Relaxed point defects in Sr4SiSe2 (I-42d)

Each is one defect in a periodic cell, named by the atoms that it adds and removes. Nearby atoms may have rearranged, and its site needn't be the most stable one. Unless it was free, the lattice is the bulk crystal's, which may come from another functional.

One Se vacancy (Se19Si10Sr40), relaxed in r2SCAN:
69
Lattice="-9.5063 -9.5063 0 0 9.5063 9.6217 -14.2595 -4.7532 -14.4325" pbc="T T T"
Si -14.258 -4.75 -14.425
Sr -14.808 -6.524 -11.511
Sr -13.763 -2.997 -11.497
Se -16.668 -3.811 -10.818
Sr -19.558 -12.513 -10.139
Sr -18.478 -6.523 -10.144
Si -19.011 -9.525 -9.664
Sr -21.998 -8.961 -9.135
Se -15.235 -7.13 -8.419
Se -13.307 -2.378 -8.421
Sr -12.5 -5.303 -7.728
Sr -16.028 -4.199 -7.727
Si -19.017 -4.735 -7.168
Sr -18.47 -7.734 -6.693
Sr -10.052 -1.767 -6.713
Se -16.64 -10.461 -6.017
Se -16.617 -0.951 -6.019
Se -11.878 0.944 -6.036
Sr -14.805 -7.742 -5.325
Sr -13.698 -1.765 -5.331
Sr -14.789 1.764 -5.331
Si -14.244 -4.756 -4.816
Sr -11.263 -5.296 -4.3
Sr -20.758 -5.216 -4.26
Sr -17.203 -4.213 -4.29
Sr -7.743 -4.201 -4.298
Se -18.044 -7.128 -3.61
Se -10.459 -2.371 -3.612
Sr -11.276 -8.961 -2.928
Sr -17.203 -0.538 -2.923
Sr -7.74 -0.545 -2.916
Sr -11.262 0.564 -2.933
Si -14.239 0.001 -2.406
Si -4.753 -0.004 -2.402
Sr -14.811 -6.524 -1.885
Sr -13.701 -2.99 -1.891
Se -11.902 -5.7 -1.205
Se -16.617 -3.799 -1.193
Se -7.133 -3.796 -1.205
Se -11.887 3.794 -1.2
Sr -9.004 -6.511 -0.531
Sr -10.051 -2.981 -0.516
Sr -8.958 2.988 -0.516
Si -9.505 0.003 0.001
Sr -16.023 -0.556 0.513
Sr -6.526 -0.567 0.53
Sr -12.494 0.545 0.508
Sr -3.001 0.536 0.513
Se -13.296 -2.374 1.209
Se -3.796 -2.382 1.207
Se -5.717 2.366 1.209
Sr -12.502 -5.298 1.894
Sr -6.498 -4.292 1.856
Sr -6.515 5.293 1.893
Si -9.503 -4.755 2.398
Si -9.507 4.754 2.398
Sr -10.05 -1.764 2.919
Sr -8.964 1.764 2.915
Se -7.136 -0.947 3.632
Se -11.886 0.96 3.603
Sr -13.715 -1.763 4.299
Sr -5.319 1.77 4.311
Si -4.753 4.755 4.818
Sr -1.762 4.218 5.331
Se -10.461 -2.371 6.012
Se -8.556 2.378 6.006
Sr -7.743 -0.542 6.73
Sr -5.295 3.008 7.738
Sr -4.203 6.519 7.737
